Relaxed structures: I41/amd Sn(110) on P4/mbm Hf3Si2(110)

11 cells of Sn(110) on 4 of Hf3Si2(110), with [1-1-2] along [1-11]; the film is strained by +2.0% and −2.3% in the plane and +0.2% along its normal. The learned potential PET-MAD placed the film on the substrate, for up to three pairs of terminations. DFT then relaxed up to 6 Å on each side of the interface, with the rest of the substrate held and the rest of the film rigid, and the same atoms of each slab alone.

The interface (Hf72Si48Sn66), relaxed in r2SCAN+rVV10:
186
Lattice="3.6444 9.8803 0 -14.5775 0 0 0 0 40.32" pbc="T T F"
Si -10.933 2.47 7.146
Si -7.289 2.47 7.146
Si -3.644 2.47 7.146
Si 0 2.47 7.146
Hf -12.757 0.759 8.244
Hf -9.112 0.759 8.244
Hf -5.468 0.759 8.244
Hf -1.824 0.759 8.244
Hf -12.758 4.182 8.243
Hf -9.114 4.182 8.243
Hf -5.469 4.182 8.243
Hf -1.825 4.182 8.243
Si -10.935 6.208 8.292
Si -7.29 6.208 8.292
Si -3.646 6.208 8.292
Si -0.002 6.208 8.292
Si -10.933 8.614 8.289
Si -7.289 8.614 8.289
Si -3.644 8.614 8.289
Si 0 8.614 8.289
Si -10.935 2.47 9.501
Si -7.29 2.47 9.501
Si -3.646 2.47 9.501
Si -0.002 2.47 9.501
Hf -9.111 7.413 9.946
Hf -5.467 7.413 9.946
Hf -1.822 7.413 9.946
Hf 1.822 7.413 9.946
Hf -10.935 0.004 10.733
Hf -7.291 0.004 10.733
Hf -3.646 0.004 10.733
Hf -0.002 0.004 10.733
Hf -10.936 4.935 10.731
Hf -7.291 4.935 10.731
Hf -3.647 4.935 10.731
Hf -0.003 4.935 10.731
Hf -12.757 2.472 11.478
Hf -9.112 2.472 11.478
Hf -5.468 2.472 11.478
Hf -1.823 2.472 11.478
Si -10.932 7.411 11.975
Si -7.288 7.411 11.975
Si -3.643 7.411 11.975
Si 0.001 7.411 11.975
Si -10.933 1.248 13.187
Si -7.289 1.248 13.187
Si -3.644 1.248 13.187
Si 0 1.248 13.187
Si -10.933 3.692 13.187
Si -7.289 3.692 13.187
Si -3.644 3.692 13.187
Si 0 3.692 13.187
Hf -9.111 5.699 13.187
Hf -5.467 5.699 13.187
Hf -1.822 5.699 13.187
Hf 1.822 5.699 13.187
Hf -9.111 9.122 13.187
Hf -5.467 9.122 13.187
Hf -1.822 9.122 13.187
Hf 1.822 9.122 13.187
Si -10.933 7.41 14.409
Si -7.289 7.41 14.409
Si -3.644 7.41 14.409
Si 0 7.41 14.409
Hf -12.755 2.47 14.898
Hf -9.111 2.47 14.898
Hf -5.467 2.47 14.898
Hf -1.822 2.47 14.898
Hf -10.933 0 15.656
Hf -7.289 0 15.656
Hf -3.644 0 15.656
Hf 0 0 15.656
Hf -10.933 4.94 15.656
Hf -7.289 4.94 15.656
Hf -3.644 4.94 15.656
Hf 0 4.94 15.656
Hf -9.114 7.409 16.425
Hf -5.466 7.41 16.428
Hf -1.827 7.405 16.427
Hf 1.825 7.412 16.427
Si -10.93 2.471 16.893
Si -7.294 2.469 16.895
Si -3.647 2.471 16.888
Si 0 2.469 16.886
Hf -9.116 0.746 18.149
Hf -1.823 0.749 18.103
Hf -5.464 0.755 18.117
Hf -12.761 4.185 18.115
Hf -9.112 4.192 18.145
Hf -1.826 4.192 18.106
Si 0.003 6.203 18.131
Si -0.006 8.613 18.128
Hf -12.761 0.769 18.159
Hf -5.463 4.171 18.162
Si -10.946 6.195 18.16
Si -7.286 6.173 18.15
Si -3.644 6.183 18.171
Si -10.939 8.632 18.159
Si -3.637 8.624 18.163
Si -7.297 8.651 18.154
Si -10.926 2.489 19.327
Si -7.302 2.452 19.33
Si -3.591 2.462 19.33
Si -0.057 2.479 19.326
Hf -9.085 7.42 19.787
Hf -5.501 7.407 19.783
Hf -1.843 7.379 19.891
Hf 1.837 7.441 19.895
Hf -3.669 0.003 20.471
Hf 0.001 4.931 20.482
Hf -14.534 0.043 20.584
Hf -7.27 4.889 20.641
Hf -3.688 4.883 20.626
Hf -10.902 4.954 20.613
Hf -3.683 9.875 20.614
Hf -10.97 0.051 20.66
Hf -5.445 2.368 21.191
Hf -12.775 2.573 21.184
Hf -9.121 2.475 21.254
Hf -1.822 2.461 21.375
Sn -7.273 7.376 22.337
Sn -4.096 7.373 22.315
Sn -10.467 7.477 22.341
Sn 1.585 9.394 22.686
Sn -1.582 5.367 22.756
Sn 1.579 5.606 22.776
Sn -1.603 9.243 22.79
Sn -7.122 3.383 23.329
Sn 0.314 1.288 23.357
Sn -11.083 1.643 23.387
Sn -8.161 0.558 23.52
Sn -3.905 3.45 23.484
Sn -10.01 4.455 23.5
Sn -7.14 9.114 24.829
Sn -4.45 6 24.95
Sn -10.137 8.796 25.032
Sn -1.414 2.884 25.105
Sn -7.451 5.585 25.07
Sn -1.519 7.154 25.077
Sn 1.456 7.746 25.059
Sn -5.525 1.229 25.223
Sn -12.702 3.765 25.175
Sn 0.156 9.669 27.144
Sn -0.633 0.735 27.152
Sn -12.16 1.591 27.189
Sn -9.268 2.468 27.193
Sn -6.388 3.391 27.161
Sn -3.35 4.309 27.241
Sn -0.412 5.182 27.175
Sn -11.887 6.023 27.189
Sn -9.047 6.953 27.236
Sn -5.775 7.922 27.188
Sn -2.946 8.8 27.194
Sn -9.219 0.25 29.22
Sn -6.237 1.148 29.22
Sn -3.255 2.046 29.22
Sn -0.274 2.944 29.22
Sn -11.869 3.842 29.22
Sn -8.888 4.741 29.22
Sn -5.906 5.639 29.22
Sn -2.924 6.537 29.22
Sn 0.058 7.435 29.22
Sn 3.039 8.334 29.22
Sn -8.556 9.232 29.22
Sn -1.938 0.247 31.358
Sn -13.534 1.145 31.358
Sn -10.552 2.043 31.358
Sn -7.57 2.942 31.358
Sn -4.588 3.84 31.358
Sn -1.606 4.738 31.358
Sn 1.375 5.636 31.358
Sn -10.22 6.535 31.358
Sn -7.239 7.433 31.358
Sn -4.257 8.331 31.358
Sn -1.275 9.229 31.358
Sn -7.725 0.694 33.321
Sn -4.743 1.592 33.321
Sn -1.761 2.49 33.321
Sn 1.221 3.388 33.321
Sn -10.375 4.286 33.321
Sn -7.393 5.185 33.321
Sn -4.412 6.083 33.321
Sn -1.43 6.981 33.321
Sn 1.552 7.879 33.321
Sn -10.044 8.777 33.321
Sn -7.062 9.676 33.321

The strained slab of I41/amd Sn(110) alone (Sn66), relaxed in r2SCAN+rVV10:
66
Lattice="3.6444 9.8803 0 -14.5775 0 0 0 0 24" pbc="T T F"
Sn -1.372 0.213 6.809
Sn -12.968 1.112 6.809
Sn -9.986 2.01 6.81
Sn -7.004 2.908 6.809
Sn -4.023 3.807 6.809
Sn -1.041 4.705 6.809
Sn 1.941 5.603 6.808
Sn -9.655 6.502 6.811
Sn -6.673 7.399 6.808
Sn -3.692 8.298 6.81
Sn -0.71 9.196 6.81
Sn -7.802 0.632 8.749
Sn -4.82 1.53 8.749
Sn -1.838 2.428 8.748
Sn 1.144 3.327 8.748
Sn -10.452 4.224 8.749
Sn -7.47 5.123 8.749
Sn -4.489 6.021 8.748
Sn -1.507 6.919 8.749
Sn 1.475 7.817 8.748
Sn -10.122 8.717 8.749
Sn -7.139 9.613 8.748
Sn -0.165 0.68 10.982
Sn -11.76 1.579 10.981
Sn -8.779 2.477 10.982
Sn -5.796 3.375 10.982
Sn -2.814 4.273 10.982
Sn 0.168 5.171 10.982
Sn -11.428 6.07 10.982
Sn -8.446 6.968 10.982
Sn -5.464 7.866 10.982
Sn -2.483 8.764 10.982
Sn 0.499 9.663 10.981
Sn -9.273 0.22 13.02
Sn -6.291 1.118 13.02
Sn -3.309 2.016 13.02
Sn -0.327 2.914 13.02
Sn -11.923 3.813 13.02
Sn -8.941 4.711 13.02
Sn -5.96 5.609 13.02
Sn -2.978 6.507 13.02
Sn 0.004 7.406 13.02
Sn 2.986 8.304 13.02
Sn -8.61 9.202 13.02
Sn -1.992 0.217 15.158
Sn -13.587 1.116 15.158
Sn -10.606 2.014 15.158
Sn -7.624 2.912 15.158
Sn -4.642 3.81 15.158
Sn -1.66 4.708 15.158
Sn 1.321 5.607 15.158
Sn -10.274 6.505 15.158
Sn -7.293 7.403 15.158
Sn -4.311 8.301 15.158
Sn -1.329 9.2 15.158
Sn -7.779 0.664 17.121
Sn -4.797 1.562 17.121
Sn -1.815 2.46 17.121
Sn 1.167 3.358 17.121
Sn -10.429 4.257 17.121
Sn -7.447 5.155 17.121
Sn -4.466 6.053 17.121
Sn -1.484 6.951 17.121
Sn 1.498 7.85 17.121
Sn -10.098 8.748 17.121
Sn -7.116 9.646 17.121

The interface (Hf72Si48Sn66), relaxed in r2SCAN+rVV10:
186
Lattice="3.6444 9.8803 0 -14.5775 0 0 0 0 38.4" pbc="T T F"
Si -10.936 6.186 6.556
Si -7.292 6.186 6.556
Si -3.647 6.186 6.556
Si -0.003 6.186 6.556
Si -10.935 8.633 6.554
Si -7.291 8.633 6.554
Si -3.646 8.633 6.554
Si -0.002 8.633 6.554
Hf -12.759 0.688 6.709
Hf -9.115 0.688 6.709
Hf -5.47 0.688 6.709
Hf -1.826 0.688 6.709
Hf -12.757 4.252 6.706
Hf -9.113 4.252 6.706
Hf -5.469 4.252 6.706
Hf -1.824 4.252 6.706
Si -10.935 2.47 7.684
Si -7.291 2.47 7.684
Si -3.646 2.47 7.684
Si -0.002 2.47 7.684
Hf -9.112 7.409 8.215
Hf -5.467 7.409 8.215
Hf -1.823 7.409 8.215
Hf 1.821 7.409 8.215
Hf -10.935 0.009 9.038
Hf -7.291 0.009 9.038
Hf -3.647 0.009 9.038
Hf -0.002 0.009 9.038
Hf -10.936 4.93 9.037
Hf -7.292 4.93 9.037
Hf -3.647 4.93 9.037
Hf -0.003 4.93 9.037
Hf -12.756 2.471 9.767
Hf -9.112 2.471 9.767
Hf -5.468 2.471 9.767
Hf -1.823 2.471 9.767
Si -10.932 7.41 10.266
Si -7.288 7.41 10.266
Si -3.643 7.41 10.266
Si 0.001 7.41 10.266
Si -10.933 1.248 11.491
Si -7.289 1.248 11.491
Si -3.644 1.248 11.491
Si 0 1.248 11.491
Si -10.933 3.692 11.491
Si -7.289 3.692 11.491
Si -3.644 3.692 11.491
Si 0 3.692 11.491
Hf -9.111 5.699 11.491
Hf -5.467 5.699 11.491
Hf -1.822 5.699 11.491
Hf 1.822 5.699 11.491
Hf -9.111 9.122 11.491
Hf -5.467 9.122 11.491
Hf -1.822 9.122 11.491
Hf 1.822 9.122 11.491
Si -10.933 7.41 12.713
Si -7.289 7.41 12.713
Si -3.644 7.41 12.713
Si 0 7.41 12.713
Hf -12.755 2.47 13.202
Hf -9.111 2.47 13.202
Hf -5.467 2.47 13.202
Hf -1.822 2.47 13.202
Hf -10.933 0 13.961
Hf -7.289 0 13.961
Hf -3.644 0 13.961
Hf 0 0 13.961
Hf -10.933 4.94 13.961
Hf -7.289 4.94 13.961
Hf -3.644 4.94 13.961
Hf 0 4.94 13.961
Hf -9.12 7.423 14.724
Hf -5.47 7.416 14.709
Hf -1.815 7.407 14.708
Hf 1.829 7.405 14.721
Si -10.932 2.465 15.203
Si -7.283 2.47 15.206
Si -3.648 2.477 15.21
Si -0.002 2.472 15.209
Hf -9.078 0.758 16.445
Hf -5.454 0.756 16.429
Hf -9.09 4.175 16.447
Hf -5.478 4.198 16.43
Hf -1.845 4.185 16.445
Si -7.291 6.197 16.433
Si -3.654 6.191 16.409
Si 0.003 6.168 16.418
Si -3.633 8.635 16.421
Si 0.004 8.632 16.435
Si -7.279 8.656 16.421
Hf -12.766 0.764 16.463
Hf -1.85 0.774 16.465
Hf -12.746 4.173 16.462
Si -10.923 6.178 16.464
Si -10.953 8.656 16.467
Si -10.894 2.462 17.63
Si -0.043 2.475 17.646
Si -7.217 2.469 17.667
Si -3.714 2.482 17.683
Hf -9.091 7.45 18.109
Hf -5.466 7.416 18.112
Hf -1.809 7.392 18.081
Hf 1.797 7.385 18.116
Hf -7.156 0.003 18.892
Hf -7.367 4.933 18.927
Hf -0.027 4.937 18.873
Hf -3.693 4.955 18.856
Hf -7.222 9.877 18.875
Hf -3.678 0.03 18.954
Hf -0.182 0.056 18.995
Hf -10.772 4.894 18.975
Hf -9.06 2.337 19.539
Hf -12.743 2.464 19.474
Hf -1.876 2.622 19.583
Hf -5.485 2.555 19.782
Si -10.927 7.422 20.034
Si -3.599 7.423 20.061
Si -7.306 7.368 20.165
Si -0.019 7.484 20.169
Sn 1.75 5.586 21.078
Sn -9.01 9.348 21.09
Sn -5.378 5.367 21.182
Sn -1.854 5.606 21.184
Sn -5.365 9.255 21.189
Sn -5.632 0.057 21.431
Sn -2.57 0.692 21.632
Sn -11.013 2.86 21.743
Sn -8.145 3.994 21.714
Sn 0.154 2.186 21.775
Sn -10.902 7.462 22.686
Sn -5.481 2.566 23.198
Sn -2.57 3.313 23.446
Sn -2.1 7.736 23.414
Sn -5.154 7.18 23.488
Sn -8.053 6.267 23.576
Sn -8.305 1.596 23.718
Sn 0.77 8.583 23.726
Sn -11.268 0.665 23.808
Sn 0.416 4.335 23.878
Sn -14.243 0.221 24.018
Sn -11.196 4.802 23.98
Sn -4.219 0.729 25.587
Sn -6.691 4.363 25.642
Sn -3.799 5.261 25.737
Sn -1.378 1.708 25.828
Sn -12.703 2.502 25.85
Sn -0.889 6.113 25.827
Sn -9.368 7.893 25.843
Sn -6.388 8.798 25.85
Sn -3.414 9.602 25.793
Sn -9.534 3.342 25.862
Sn 2.17 6.99 25.862
Sn -12.895 0.265 27.848
Sn -9.913 1.163 27.848
Sn -6.932 2.061 27.848
Sn -3.95 2.959 27.848
Sn -0.968 3.857 27.848
Sn -12.564 4.756 27.848
Sn -9.582 5.654 27.848
Sn -6.6 6.552 27.848
Sn -3.619 7.45 27.848
Sn -0.637 8.349 27.848
Sn 2.345 9.247 27.848
Sn -5.614 0.262 29.985
Sn -2.632 1.16 29.985
Sn 0.35 2.059 29.985
Sn -11.246 2.957 29.985
Sn -8.264 3.855 29.985
Sn -5.283 4.753 29.985
Sn -2.301 5.651 29.985
Sn 0.681 6.55 29.985
Sn -10.915 7.448 29.985
Sn -7.933 8.346 29.985
Sn -4.951 9.244 29.985
Sn -11.401 0.709 31.948
Sn -8.419 1.607 31.948
Sn -5.438 2.505 31.948
Sn -2.456 3.403 31.948
Sn 0.526 4.301 31.948
Sn -11.07 5.2 31.948
Sn -8.088 6.098 31.948
Sn -5.106 6.996 31.948
Sn -2.124 7.894 31.948
Sn 0.857 8.793 31.948
Sn -10.738 9.691 31.948

The interface (Hf72Si48Sn66), relaxed in r2SCAN+rVV10:
186
Lattice="3.6444 9.8803 0 -14.5775 0 0 0 0 40.32" pbc="T T F"
Hf -12.757 2.475 7.226
Hf -9.112 2.475 7.226
Hf -5.468 2.475 7.226
Hf -1.824 2.475 7.226
Hf -10.933 0.01 7.817
Hf -7.288 0.01 7.817
Hf -3.644 0.01 7.817
Hf 0 0.01 7.817
Hf -10.934 4.935 7.818
Hf -7.29 4.935 7.818
Hf -3.646 4.935 7.818
Hf -0.001 4.935 7.818
Hf -9.112 7.411 8.663
Hf -5.467 7.411 8.663
Hf -1.823 7.411 8.663
Hf 1.821 7.411 8.663
Si -10.934 2.471 9.111
Si -7.29 2.471 9.111
Si -3.645 2.471 9.111
Si -0.001 2.471 9.111
Hf -12.755 0.754 10.293
Hf -9.111 0.754 10.293
Hf -5.466 0.754 10.293
Hf -1.822 0.754 10.293
Hf -12.755 4.19 10.294
Hf -9.111 4.19 10.294
Hf -5.466 4.19 10.294
Hf -1.822 4.19 10.294
Si -10.932 6.179 10.289
Si -7.288 6.179 10.289
Si -3.643 6.179 10.289
Si 0.001 6.179 10.289
Si -10.932 8.644 10.287
Si -7.288 8.644 10.287
Si -3.644 8.644 10.287
Si 0.001 8.644 10.287
Si -10.932 2.47 11.524
Si -7.288 2.47 11.524
Si -3.643 2.47 11.524
Si 0.001 2.47 11.524
Hf -9.11 7.412 11.994
Hf -5.466 7.412 11.994
Hf -1.821 7.412 11.994
Hf 1.823 7.412 11.994
Hf -10.933 0 12.755
Hf -7.289 0 12.755
Hf -3.644 0 12.755
Hf 0 0 12.755
Hf -10.933 4.94 12.755
Hf -7.289 4.94 12.755
Hf -3.644 4.94 12.755
Hf 0 4.94 12.755
Hf -12.755 2.47 13.513
Hf -9.111 2.47 13.513
Hf -5.467 2.47 13.513
Hf -1.822 2.47 13.513
Si -10.933 7.41 14.002
Si -7.289 7.41 14.002
Si -3.644 7.41 14.002
Si 0 7.41 14.002
Si -10.933 1.248 15.225
Si -7.289 1.248 15.225
Si -3.644 1.248 15.225
Si 0 1.248 15.225
Si -10.933 3.692 15.225
Si -7.289 3.692 15.225
Si -3.644 3.692 15.225
Si 0 3.692 15.225
Hf -9.111 5.699 15.225
Hf -5.467 5.699 15.225
Hf -1.822 5.699 15.225
Hf 1.822 5.699 15.225
Hf -9.111 9.122 15.225
Hf -5.467 9.122 15.225
Hf -1.822 9.122 15.225
Hf 1.822 9.122 15.225
Si -10.923 7.405 16.438
Si -7.285 7.41 16.448
Si -3.658 7.411 16.44
Si 0.003 7.411 16.429
Hf -12.743 2.472 16.945
Hf -5.474 2.469 16.947
Hf -1.833 2.461 16.939
Hf -9.1 2.478 16.961
Hf -10.909 0.002 17.691
Hf -7.29 0 17.703
Hf -10.916 4.941 17.692
Hf -7.272 4.942 17.716
Hf -3.683 4.93 17.669
Hf -0.001 4.941 17.658
Hf -10.92 9.869 17.674
Hf -0.029 9.878 17.681
Hf -1.826 7.395 18.423
Hf 1.826 7.396 18.433
Hf -9.094 7.416 18.469
Hf -5.469 7.434 18.477
Si -10.915 2.47 18.941
Si -3.671 2.473 18.922
Si -0.003 2.47 18.89
Si -7.277 2.465 18.952
Si -3.59 6.202 20.008
Si 0.015 8.574 20.05
Hf -1.826 0.729 20.062
Hf -12.776 0.782 20.109
Hf -12.779 4.181 20.095
Hf -1.813 4.161 20.059
Si -10.966 6.219 20.11
Si -7.329 6.231 20.131
Si -0.005 6.199 20.081
Si -10.936 8.591 20.091
Si -3.581 8.637 20.12
Si -7.365 8.655 20.128
Hf -9.106 0.746 20.201
Hf -5.454 0.768 20.222
Hf -9.103 4.212 20.205
Hf -5.459 4.219 20.181
Si -3.506 2.428 21.329
Si -0.031 2.406 21.303
Si -10.978 2.511 21.341
Si -7.307 2.516 21.325
Sn -5.514 7.587 21.972
Sn -0.023 4.777 22.546
Sn -3.336 5.012 22.474
Sn -2.271 8.294 22.606
Sn 0.381 9.612 22.558
Sn 3.47 9.735 22.59
Sn -11.335 5.056 22.651
Sn -8.26 5.717 22.83
Sn -11.768 0.363 22.897
Sn -8.907 1.381 23.195
Sn -5.423 2.438 23.218
Sn -0.349 2.206 24.641
Sn -11.726 7.397 24.693
Sn -0.131 6.726 24.81
Sn -11.952 2.84 24.854
Sn -6.034 4.875 24.854
Sn -8.72 7.974 24.874
Sn -6.425 0.124 24.997
Sn -8.967 3.7 25.076
Sn -5.817 9.001 25.141
Sn -3.202 1.214 25.183
Sn -2.966 5.596 25.32
Sn -13.451 0.377 26.846
Sn 1.428 4.912 26.818
Sn -10.493 1.204 27.009
Sn -7.439 2.087 27.017
Sn -4.553 3.092 27.031
Sn -10.229 5.728 26.964
Sn -1.149 8.47 27.047
Sn 1.903 9.214 26.964
Sn -1.392 3.828 27.077
Sn -7.184 6.564 27.067
Sn -4.172 7.536 27.11
Sn -4.849 0.757 29.063
Sn -1.867 1.655 29.063
Sn -13.463 2.553 29.063
Sn -10.481 3.451 29.063
Sn -7.499 4.349 29.063
Sn -4.517 5.248 29.063
Sn -1.536 6.146 29.063
Sn 1.446 7.044 29.063
Sn -10.15 7.942 29.063
Sn -7.168 8.841 29.063
Sn -4.186 9.739 29.063
Sn -12.145 0.754 31.201
Sn -9.163 1.652 31.201
Sn -6.181 2.55 31.201
Sn -3.2 3.449 31.201
Sn -0.218 4.347 31.201
Sn -11.814 5.245 31.201
Sn -8.832 6.143 31.201
Sn -5.85 7.042 31.201
Sn -2.868 7.94 31.201
Sn 0.113 8.838 31.201
Sn 3.095 9.736 31.201
Sn -6.336 0.302 33.163
Sn -3.354 1.201 33.163
Sn -0.373 2.099 33.163
Sn -11.969 2.997 33.163
Sn -8.987 3.895 33.163
Sn -6.005 4.793 33.163
Sn -3.023 5.692 33.163
Sn -0.041 6.59 33.163
Sn -11.637 7.488 33.163
Sn -8.655 8.386 33.163
Sn -5.674 9.284 33.163
